Relaxed structures from a DFT study of gaseous Si(NMe2)2(OH); name: bis(dimethylamido)(hydroxo)silicon

They can include metastable forms and fragments. An ion may have rearranged or come apart. Learned potentials proposed many of the starting structures.

The neutral form of Si(NMe2)2(OH) (4 C, 13 H, 2 N, 1 O and 1 Si atoms, doublet), relaxed in ωB97X-D3(BJ):
21
pbc="F F F"
Si -0.868 -0.32 -0.638
C 0.608 -1.23 1.515
N -0.645 -0.686 1.026
C -1.734 -0.801 1.979
H 0.51 -2.296 1.796
H 1.386 -1.149 0.743
H 0.951 -0.678 2.41
H -2.653 -0.37 1.561
H -1.491 -0.255 2.909
H -1.929 -1.856 2.252
C 1.196 1.537 -0.439
N 0.553 0.474 -1.193
C 1.122 0.259 -2.509
H 2.267 1.314 -0.268
H 0.71 1.653 0.54
H 1.134 2.506 -0.971
H 0.594 -0.559 -3.022
H 2.192 -0.017 -2.442
H 1.051 1.165 -3.142
O -2.268 0.589 -0.625
H -2.686 0.716 -1.483

The cation of Si(NMe2)2(OH) (4 C, 13 H, 2 N, 1 O and 1 Si atoms, charge +1, singlet), relaxed in ωB97X-D3(BJ):
21
pbc="F F F"
Si -0.698 -0.096 -0.385
C 0.588 -0.983 1.876
N -0.652 -0.648 1.16
C -1.878 -0.9 1.94
H 0.52 -2.016 2.249
H 1.458 -0.918 1.21
H 0.735 -0.305 2.731
H -2.77 -0.641 1.356
H -1.862 -0.293 2.859
H -1.93 -1.965 2.212
C 1.681 1.286 -0.469
N 0.569 0.616 -1.16
C 0.678 0.649 -2.628
H 2.623 0.739 -0.631
H 1.487 1.358 0.609
H 1.79 2.307 -0.865
H -0.15 0.099 -3.098
H 1.62 0.174 -2.94
H 0.666 1.69 -2.986
O -2.089 -0.314 -1.129
H -2.387 0.161 -1.913

The anion of Si(NMe2)2(OH) (4 C, 13 H, 2 N, 1 O and 1 Si atoms, charge -1, singlet), relaxed in ωB97X-D3(BJ):
21
pbc="F F F"
Si -0.789 -0.809 -0.668
C 0.478 -0.644 1.836
N -0.706 -0.26 1.101
C -1.893 -0.548 1.877
H 0.495 -1.728 2.104
H 1.377 -0.441 1.234
H 0.559 -0.078 2.788
H -2.795 -0.289 1.303
H -1.907 0.034 2.823
H -1.978 -1.626 2.16
C 0.951 1.445 -0.901
N 0.72 0.052 -1.177
C 1.455 -0.41 -2.322
H 2.026 1.656 -0.704
H 0.383 1.745 -0.005
H 0.648 2.112 -1.743
H 1.207 -1.467 -2.517
H 2.556 -0.336 -2.168
H 1.227 0.164 -3.252
O -2.067 0.29 -1.109
H -1.945 1.138 -0.661
